Relaxed structures: P42/mnm MgF2(101) on Pbam Ca2SnO4(010)

3 cells of MgF2(101) on 4 of Ca2SnO4(010), with [10-1] along [100]; the film is strained by +4.6% and −5.0% in the plane and +0.5% along its normal. The learned potential PET-MAD placed the film on the substrate, for up to three pairs of terminations. DFT then relaxed up to 6 Å on each side of the interface, with the rest of the substrate held and the rest of the film rigid, and the same atoms of each slab alone.

The strained slab of P42/mnm MgF2(101) alone (96 F and 48 Mg atoms), relaxed in r2SCAN+rVV10:
144
Lattice="0 5.7479 0 -13.0717 0 0 0 0 33.6" pbc="T T F"
F -12.966 0.867 7.098
F -8.608 0.866 7.097
F -4.252 0.867 7.098
F -12.617 3.74 7.098
F -8.259 3.74 7.098
F -3.903 3.741 7.098
Mg -9.383 2.413 7.9
Mg -5.026 2.414 7.9
Mg -0.669 2.414 7.9
Mg -11.842 5.288 7.9
Mg -7.485 5.287 7.9
Mg -3.128 5.288 7.9
F -10.8 1.186 8.62
F -6.442 1.185 8.621
F -2.086 1.186 8.62
F -10.427 4.059 8.62
F -6.069 4.06 8.621
F -1.712 4.059 8.621
F -12.962 2.555 9.684
F -8.605 2.554 9.684
F -4.248 2.555 9.684
F -12.621 5.428 9.684
F -8.263 5.428 9.684
F -3.907 5.428 9.684
Mg -11.678 1.27 10.431
Mg -7.321 1.27 10.431
Mg -2.964 1.27 10.431
Mg -9.548 4.144 10.431
Mg -5.191 4.145 10.431
Mg -0.834 4.145 10.431
F -10.788 2.859 11.233
F -6.43 2.858 11.234
F -2.073 2.859 11.233
F -10.439 5.732 11.235
F -6.082 5.733 11.235
F -1.725 5.733 11.235
F -12.61 1.345 12.194
F -8.252 1.345 12.194
F -3.896 1.346 12.194
F -12.974 4.22 12.194
F -8.617 4.22 12.194
F -4.26 4.221 12.194
Mg -9.524 0.063 12.996
Mg -5.167 0.063 12.996
Mg -0.809 0.063 12.996
Mg -11.704 2.937 12.994
Mg -7.346 2.937 12.994
Mg -2.989 2.937 12.994
F -10.432 1.677 13.783
F -6.075 1.677 13.783
F -1.718 1.677 13.783
F -10.795 4.548 13.782
F -6.438 4.548 13.782
F -2.081 4.548 13.782
F -12.973 0.196 14.748
F -8.616 0.196 14.748
F -4.259 0.196 14.748
F -12.611 3.068 14.746
F -8.254 3.068 14.746
F -3.897 3.068 14.746
Mg -9.524 1.807 15.536
Mg -5.167 1.807 15.536
Mg -0.809 1.807 15.536
Mg -11.704 4.681 15.533
Mg -7.346 4.681 15.533
Mg -2.989 4.681 15.533
F -10.795 0.544 16.321
F -6.438 0.544 16.321
F -2.081 0.544 16.321
F -10.432 3.421 16.322
F -6.075 3.421 16.322
F -1.718 3.421 16.322
F -12.973 1.939 17.288
F -8.616 1.939 17.288
F -4.259 1.939 17.288
F -12.611 4.812 17.285
F -8.254 4.812 17.285
F -3.897 4.812 17.285
Mg -11.704 0.677 18.072
Mg -7.346 0.677 18.072
Mg -2.989 0.677 18.072
Mg -9.524 3.551 18.075
Mg -5.167 3.551 18.075
Mg -0.809 3.551 18.075
F -10.795 2.288 18.86
F -6.438 2.288 18.86
F -2.081 2.288 18.86
F -10.432 5.164 18.861
F -6.075 5.164 18.861
F -1.718 5.164 18.861
F -12.611 0.808 19.825
F -8.254 0.808 19.825
F -3.897 0.808 19.825
F -12.973 3.683 19.827
F -8.616 3.683 19.827
F -4.259 3.683 19.827
Mg -11.704 2.421 20.612
Mg -7.346 2.421 20.612
Mg -2.989 2.421 20.612
Mg -9.524 5.295 20.614
Mg -5.167 5.295 20.614
Mg -0.809 5.295 20.614
F -10.432 1.16 21.401
F -6.075 1.16 21.401
F -1.718 1.16 21.401
F -10.795 4.032 21.399
F -6.438 4.032 21.399
F -2.081 4.032 21.399
F -12.616 2.515 22.369
F -8.258 2.515 22.369
F -3.901 2.515 22.369
F -12.964 5.388 22.368
F -8.607 5.388 22.368
F -4.25 5.388 22.368
Mg -9.499 1.23 23.164
Mg -5.142 1.23 23.164
Mg -0.785 1.23 23.164
Mg -11.724 4.104 23.165
Mg -7.367 4.104 23.165
Mg -3.01 4.104 23.165
F -10.443 2.818 23.91
F -6.086 2.818 23.91
F -1.729 2.818 23.91
F -10.782 5.694 23.909
F -6.425 5.694 23.909
F -2.068 5.694 23.909
F -12.98 1.32 24.979
F -8.622 1.32 24.979
F -4.265 1.32 24.979
F -12.609 4.194 24.977
F -8.252 4.194 24.977
F -3.895 4.194 24.977
Mg -11.562 0.084 25.692
Mg -7.204 0.084 25.692
Mg -2.847 0.084 25.692
Mg -9.667 2.959 25.694
Mg -5.31 2.959 25.694
Mg -0.953 2.959 25.694
F -10.789 1.631 26.508
F -6.432 1.631 26.508
F -2.075 1.631 26.508
F -10.443 4.502 26.509
F -6.086 4.502 26.509
F -1.729 4.502 26.509

The interface (32 Ca, 96 F, 48 Mg, 64 O and 16 Sn atoms), relaxed in r2SCAN+rVV10:
256
Lattice="0 5.7479 0 -13.0717 0 0 0 0 51.84" pbc="T T F"
O -11.438 0.706 6.53
O -8.17 0.706 6.53
O -4.902 0.706 6.53
O -1.634 0.706 6.53
Ca -9.803 2.175 6.532
Ca -6.535 2.175 6.532
Ca -3.267 2.175 6.532
Ca 0.001 2.175 6.532
O -11.438 3.589 7.509
O -8.17 3.589 7.509
O -4.902 3.589 7.509
O -1.634 3.589 7.509
Ca -9.803 5.294 7.658
Ca -6.535 5.294 7.658
Ca -3.267 5.294 7.658
Ca 0.001 5.294 7.658
O -9.804 1.556 8.978
O -6.537 1.556 8.978
O -3.269 1.556 8.978
O -0.001 1.556 8.978
Sn -11.438 2.86 9.414
Sn -8.17 2.86 9.414
Sn -4.902 2.86 9.414
Sn -1.634 2.86 9.414
O -9.804 4.165 9.888
O -6.536 4.165 9.888
O -3.268 4.165 9.888
O 0 4.165 9.888
Ca -9.804 0.403 11.171
Ca -6.536 0.403 11.171
Ca -3.268 0.403 11.171
Ca 0 0.403 11.171
O -11.438 2.088 11.283
O -8.17 2.088 11.283
O -4.902 2.088 11.283
O -1.634 2.088 11.283
O -11.438 4.962 12.382
O -8.17 4.962 12.382
O -4.902 4.962 12.382
O -1.634 4.962 12.382
Ca -9.804 3.277 12.494
Ca -6.536 3.277 12.494
Ca -3.268 3.277 12.494
Ca 0 3.277 12.494
O -9.804 1.305 13.777
O -6.536 1.305 13.777
O -3.268 1.305 13.777
O 0 1.305 13.777
Sn -11.438 0 14.252
Sn -8.17 0 14.252
Sn -4.902 0 14.252
Sn -1.634 0 14.252
O -9.804 4.443 14.728
O -6.536 4.443 14.728
O -3.268 4.443 14.728
O 0 4.443 14.728
Ca -9.804 2.471 16.011
Ca -6.536 2.471 16.011
Ca -3.268 2.471 16.011
Ca 0 2.471 16.011
O -11.438 0.786 16.123
O -8.17 0.786 16.123
O -4.902 0.786 16.123
O -1.634 0.786 16.123
O -11.438 3.66 17.222
O -8.17 3.66 17.222
O -4.902 3.66 17.222
O -1.634 3.66 17.222
Ca -9.804 5.345 17.334
Ca -6.536 5.345 17.334
Ca -3.268 5.345 17.334
Ca 0 5.345 17.334
O -9.804 1.569 18.617
O -6.536 1.569 18.617
O -3.268 1.569 18.617
O 0 1.569 18.617
Sn -11.438 2.874 19.093
Sn -8.17 2.874 19.093
Sn -4.902 2.874 19.093
Sn -1.634 2.874 19.093
O -9.789 4.17 19.53
O -6.524 4.183 19.544
O -3.276 4.189 19.55
O -0.017 4.168 19.531
Ca -9.777 0.42 20.72
Ca -6.506 0.403 20.807
Ca -0.04 0.401 20.757
Ca -3.277 0.376 20.859
O -11.435 2.084 20.95
O -8.147 2.104 20.972
O -4.898 2.09 20.987
O -1.659 2.08 20.966
O -11.449 4.98 21.789
O -8.125 5.023 21.968
Ca -9.796 3.334 22.148
O -4.914 4.905 22.145
O -1.646 4.884 22.055
Ca -13.048 3.258 22.188
Ca -3.269 3.212 22.314
Ca -6.561 3.274 22.279
O -0.015 1.252 23.302
O -9.851 1.426 23.432
O -3.238 1.231 23.474
O -6.512 1.334 23.508
Sn -11.408 0.075 23.592
Sn -8.236 0.134 23.8
Sn -4.925 0.038 23.945
Sn -1.578 5.731 23.869
O -9.866 4.64 24.104
O -12.831 4.563 24.307
O -3.196 4.617 24.58
O -6.728 4.715 24.598
F -0.925 0.387 25.844
F -8.665 0.481 25.892
F -4.721 0.447 25.995
F -8.957 3.087 25.975
F -4.991 3.144 25.991
F -0.983 3.168 26.038
Mg -12.676 4.459 26.374
Mg -7.784 4.482 26.5
Mg -10.075 1.747 26.61
Mg -3.719 4.461 26.594
F -11.262 0.146 26.908
Mg -5.845 1.747 26.895
Mg -1.705 1.718 26.925
F -11.555 2.95 27.243
F -6.781 0.11 27.519
F -2.621 0.076 27.603
F -2.931 2.949 27.613
F -7.057 2.999 27.639
F -9.413 1.574 28.432
F -9.002 4.484 28.352
F -0.254 4.488 28.352
F -0.624 1.541 28.49
F -4.703 4.438 28.47
F -4.972 1.544 28.603
Mg -12.41 2.874 29.139
Mg -8.15 2.905 29.244
Mg -10.259 5.709 29.175
Mg -3.789 2.907 29.332
Mg -5.941 5.711 29.284
Mg -1.557 5.705 29.268
F -11.544 1.237 29.971
F -7.215 1.285 30.039
F -11.153 4.125 29.973
F -2.783 1.305 30.086
F -6.881 4.159 30.097
F -2.475 4.154 30.071
F -9.04 2.767 31.006
F -0.257 2.798 30.964
F -9.373 5.646 30.98
F -4.999 5.64 31.022
F -0.623 5.632 31.008
F -4.662 2.779 31.061
Mg -12.454 1.189 31.802
Mg -8.097 1.189 31.802
Mg -3.739 1.189 31.802
Mg -10.274 4.063 31.805
Mg -5.917 4.063 31.805
Mg -1.56 4.063 31.805
F -11.182 2.449 32.591
F -6.825 2.449 32.591
F -2.468 2.449 32.591
F -11.545 5.326 32.59
F -7.188 5.326 32.59
F -2.831 5.326 32.59
F -9.004 1.058 33.554
F -4.647 1.058 33.554
F -0.29 1.058 33.554
F -9.366 3.93 33.557
F -5.009 3.93 33.557
F -0.652 3.93 33.557
Mg -10.274 2.319 34.344
Mg -5.917 2.319 34.344
Mg -1.56 2.319 34.344
Mg -12.454 5.193 34.342
Mg -8.097 5.193 34.342
Mg -3.739 5.193 34.342
F -11.182 0.706 35.13
F -6.825 0.706 35.13
F -2.468 0.706 35.13
F -11.545 3.582 35.129
F -7.188 3.582 35.129
F -2.831 3.582 35.129
F -9.366 2.187 36.096
F -5.009 2.187 36.096
F -0.652 2.187 36.096
F -9.004 5.062 36.094
F -4.647 5.062 36.094
F -0.29 5.062 36.094
Mg -10.274 0.575 36.883
Mg -5.917 0.575 36.883
Mg -1.56 0.575 36.883
Mg -12.454 3.449 36.881
Mg -8.097 3.449 36.881
Mg -3.739 3.449 36.881
F -11.545 1.838 37.669
F -7.188 1.838 37.669
F -2.831 1.838 37.669
F -11.182 4.71 37.67
F -6.825 4.71 37.67
F -2.468 4.71 37.67
F -9.366 0.443 38.635
F -5.009 0.443 38.635
F -0.652 0.443 38.635
F -9.004 3.318 38.633
F -4.647 3.318 38.633
F -0.29 3.318 38.633
Mg -12.454 1.706 39.42
Mg -8.097 1.706 39.42
Mg -3.739 1.706 39.42
Mg -10.274 4.579 39.422
Mg -5.917 4.579 39.422
Mg -1.56 4.579 39.422
F -11.545 0.094 40.208
F -7.188 0.094 40.208
F -2.831 0.094 40.208
F -11.182 2.966 40.209
F -6.825 2.966 40.209
F -2.468 2.966 40.209
F -9.008 1.611 41.178
F -4.651 1.611 41.178
F -0.294 1.611 41.178
F -9.357 4.486 41.177
F -5 4.486 41.177
F -0.643 4.486 41.177
Mg -12.474 0.022 41.973
Mg -8.117 0.022 41.973
Mg -3.76 0.022 41.973
Mg -10.249 2.896 41.972
Mg -5.892 2.896 41.972
Mg -1.535 2.896 41.972
F -11.194 1.308 42.718
F -6.836 1.308 42.718
F -2.479 1.308 42.718
F -11.532 4.18 42.718
F -7.175 4.18 42.718
F -2.818 4.18 42.718
F -9.373 2.806 43.788
F -5.015 2.806 43.788
F -0.658 2.806 43.788
F -9.002 5.68 43.785
F -4.645 5.68 43.785
F -0.287 5.68 43.785
Mg -10.417 1.167 44.503
Mg -6.06 1.167 44.503
Mg -1.703 1.167 44.503
Mg -12.312 4.042 44.5
Mg -7.954 4.042 44.5
Mg -3.597 4.042 44.5
F -11.539 2.495 45.316
F -7.182 2.495 45.316
F -2.825 2.495 45.316
F -11.193 5.372 45.318
F -6.836 5.372 45.318
F -2.479 5.372 45.318

The interface (32 Ca, 96 F, 48 Mg, 64 O and 16 Sn atoms), relaxed in r2SCAN+rVV10:
256
Lattice="0 5.7479 0 -13.0717 0 0 0 0 53.76" pbc="T T F"
O -11.44 3.879 7.34
O -8.172 3.879 7.34
O -4.905 3.879 7.34
O -1.637 3.879 7.34
Ca -9.806 5.237 7.577
Ca -6.538 5.237 7.577
Ca -3.27 5.237 7.577
Ca -0.002 5.237 7.577
O -9.804 1.515 8.646
O -6.536 1.515 8.646
O -3.268 1.515 8.646
O 0 1.515 8.646
Sn -11.438 2.851 9.076
Sn -8.17 2.851 9.076
Sn -4.902 2.851 9.076
Sn -1.634 2.851 9.076
O -9.804 4.139 9.656
O -6.537 4.139 9.656
O -3.269 4.139 9.656
O -0.001 4.139 9.656
Ca -9.803 0.41 10.897
Ca -6.535 0.41 10.897
Ca -3.267 0.41 10.897
Ca 0.001 0.41 10.897
O -11.438 2.075 10.958
O -8.17 2.075 10.958
O -4.902 2.075 10.958
O -1.634 2.075 10.958
O -11.439 4.96 12.074
O -8.171 4.96 12.074
O -4.903 4.96 12.074
O -1.635 4.96 12.074
Ca -9.804 3.277 12.171
Ca -6.536 3.277 12.171
Ca -3.268 3.277 12.171
Ca 0 3.277 12.171
O -9.804 1.305 13.454
O -6.536 1.305 13.454
O -3.268 1.305 13.454
O 0 1.305 13.454
Sn -11.438 0 13.929
Sn -8.17 0 13.929
Sn -4.902 0 13.929
Sn -1.634 0 13.929
O -9.804 4.443 14.405
O -6.536 4.443 14.405
O -3.268 4.443 14.405
O 0 4.443 14.405
Ca -9.804 2.471 15.688
Ca -6.536 2.471 15.688
Ca -3.268 2.471 15.688
Ca 0 2.471 15.688
O -11.438 0.786 15.8
O -8.17 0.786 15.8
O -4.902 0.786 15.8
O -1.634 0.786 15.8
O -11.438 3.66 16.899
O -8.17 3.66 16.899
O -4.902 3.66 16.899
O -1.634 3.66 16.899
Ca -9.804 5.345 17.011
Ca -6.536 5.345 17.011
Ca -3.268 5.345 17.011
Ca 0 5.345 17.011
O -9.804 1.569 18.294
O -6.536 1.569 18.294
O -3.268 1.569 18.294
O 0 1.569 18.294
Sn -11.438 2.874 18.77
Sn -8.17 2.874 18.77
Sn -4.902 2.874 18.77
Sn -1.634 2.874 18.77
O -9.804 4.179 19.245
O -6.536 4.179 19.245
O -3.268 4.179 19.245
O 0 4.179 19.245
Ca -9.787 0.425 20.54
Ca -0.02 0.443 20.541
Ca -6.525 0.373 20.555
Ca -3.28 0.397 20.558
O -11.443 2.106 20.629
O -8.147 2.079 20.622
O -4.901 2.078 20.641
O -1.655 2.104 20.631
O -8.14 4.913 21.743
O -11.44 5.028 21.7
Ca -6.533 3.228 21.849
Ca -9.817 3.308 21.755
Ca -3.255 3.283 21.829
Ca -0.01 3.352 21.764
O -4.907 4.923 21.8
O -1.663 4.999 21.758
O -9.702 1.294 22.98
O -0.066 1.365 23.021
O -6.535 1.181 23.17
O -3.306 1.246 23.168
Sn -11.437 0.102 23.562
Sn -8.199 5.648 23.631
Sn -1.609 0.037 23.663
Sn -4.904 5.615 23.715
O -9.885 4.422 23.972
O -13.053 4.521 23.957
O -6.549 4.268 24.098
O -3.209 4.371 24.07
Ca -9.693 2.49 25.065
Ca -13.01 2.614 25.106
O -11.375 1.208 25.201
Ca -6.608 2.207 25.218
Ca -3.272 2.347 25.166
O -8.345 0.797 25.422
O -4.935 0.824 25.522
O -1.48 1.028 25.514
F -8.062 2.799 26.899
F -12.307 4.837 26.852
F -3.19 4.999 27.07
F -12.623 2.3 27.275
F -3.836 2.389 27.288
F -7.181 5.337 27.334
Mg -0.491 0.549 27.407
Mg -8.753 0.662 27.52
Mg -4.609 0.525 27.566
Mg -11.364 3.619 27.956
Mg -2.595 3.578 28.144
Mg -6.83 3.675 28.084
F -10.206 1.975 28.305
F -9.827 4.794 28.35
F -6.065 1.863 28.455
F -1.658 1.85 28.56
F -5.254 4.584 28.612
F -1.146 4.731 28.619
F -12.409 0.497 29.468
F -8.199 0.605 29.546
F -3.789 0.573 29.555
F -12.003 3.438 29.714
F -7.733 3.44 29.705
F -3.307 3.423 29.869
Mg -11.156 1.749 30.287
Mg -9.052 4.716 30.33
Mg -2.434 1.745 30.384
Mg -6.836 1.779 30.359
Mg -4.613 4.734 30.441
Mg -0.249 4.726 30.381
F -10.316 0.172 31.13
F -5.964 0.19 31.134
F -9.885 3.043 31.114
F -1.139 3.051 31.147
F -1.57 0.17 31.169
F -5.563 3.077 31.156
F -12.08 1.707 32.098
F -7.735 1.713 32.131
F -3.377 1.703 32.137
F -8.134 4.62 32.122
F -12.463 4.607 32.157
F -3.776 4.624 32.197
Mg -11.186 0.122 32.928
Mg -6.829 0.122 32.928
Mg -2.472 0.122 32.928
Mg -9.007 2.996 32.931
Mg -4.65 2.996 32.931
Mg -0.292 2.996 32.931
F -9.915 1.383 33.717
F -5.558 1.383 33.717
F -1.201 1.383 33.717
F -10.278 4.259 33.716
F -5.921 4.259 33.716
F -1.564 4.259 33.716
F -12.456 2.864 34.683
F -8.099 2.864 34.683
F -3.742 2.864 34.683
F -12.094 5.739 34.68
F -7.737 5.739 34.68
F -3.38 5.739 34.68
Mg -9.007 1.252 35.47
Mg -4.65 1.252 35.47
Mg -0.292 1.252 35.47
Mg -11.186 4.126 35.468
Mg -6.829 4.126 35.468
Mg -2.472 4.126 35.468
F -10.278 2.515 36.255
F -5.921 2.515 36.255
F -1.564 2.515 36.255
F -9.915 5.387 36.256
F -5.558 5.387 36.256
F -1.201 5.387 36.256
F -12.456 1.12 37.222
F -8.099 1.12 37.222
F -3.742 1.12 37.222
F -12.094 3.995 37.22
F -7.737 3.995 37.22
F -3.38 3.995 37.22
Mg -11.186 2.382 38.007
Mg -6.829 2.382 38.007
Mg -2.472 2.382 38.007
Mg -9.007 5.256 38.009
Mg -4.65 5.256 38.009
Mg -0.292 5.256 38.009
F -10.278 0.771 38.794
F -5.921 0.771 38.794
F -1.564 0.771 38.794
F -9.915 3.643 38.796
F -5.558 3.643 38.796
F -1.201 3.643 38.796
F -12.094 2.251 39.759
F -7.737 2.251 39.759
F -3.38 2.251 39.759
F -12.456 5.124 39.761
F -8.099 5.124 39.761
F -3.742 5.124 39.761
Mg -11.186 0.639 40.546
Mg -6.829 0.639 40.546
Mg -2.472 0.639 40.546
Mg -9.007 3.512 40.548
Mg -4.65 3.512 40.548
Mg -0.292 3.512 40.548
F -9.915 1.899 41.335
F -5.558 1.899 41.335
F -1.201 1.899 41.335
F -10.278 4.775 41.334
F -5.921 4.775 41.334
F -1.564 4.775 41.334
F -12.098 0.544 42.303
F -7.741 0.544 42.303
F -3.384 0.544 42.303
F -12.447 3.419 42.303
F -8.09 3.419 42.303
F -3.733 3.419 42.303
Mg -8.982 1.829 43.098
Mg -4.625 1.829 43.098
Mg -0.268 1.829 43.098
Mg -11.207 4.703 43.099
Mg -6.85 4.703 43.099
Mg -2.493 4.703 43.099
F -9.926 0.241 43.844
F -5.569 0.241 43.844
F -1.212 0.241 43.844
F -10.265 3.113 43.843
F -5.908 3.113 43.843
F -1.55 3.113 43.843
F -12.463 1.739 44.913
F -8.105 1.739 44.913
F -3.748 1.739 44.913
F -12.092 4.613 44.911
F -7.735 4.613 44.911
F -3.377 4.613 44.911
Mg -9.15 0.1 45.629
Mg -4.793 0.1 45.629
Mg -0.435 0.1 45.629
Mg -11.044 2.975 45.626
Mg -6.687 2.975 45.626
Mg -2.33 2.975 45.626
F -10.272 1.429 46.442
F -5.915 1.429 46.442
F -1.557 1.429 46.442
F -9.926 4.305 46.444
F -5.569 4.305 46.444
F -1.211 4.305 46.444
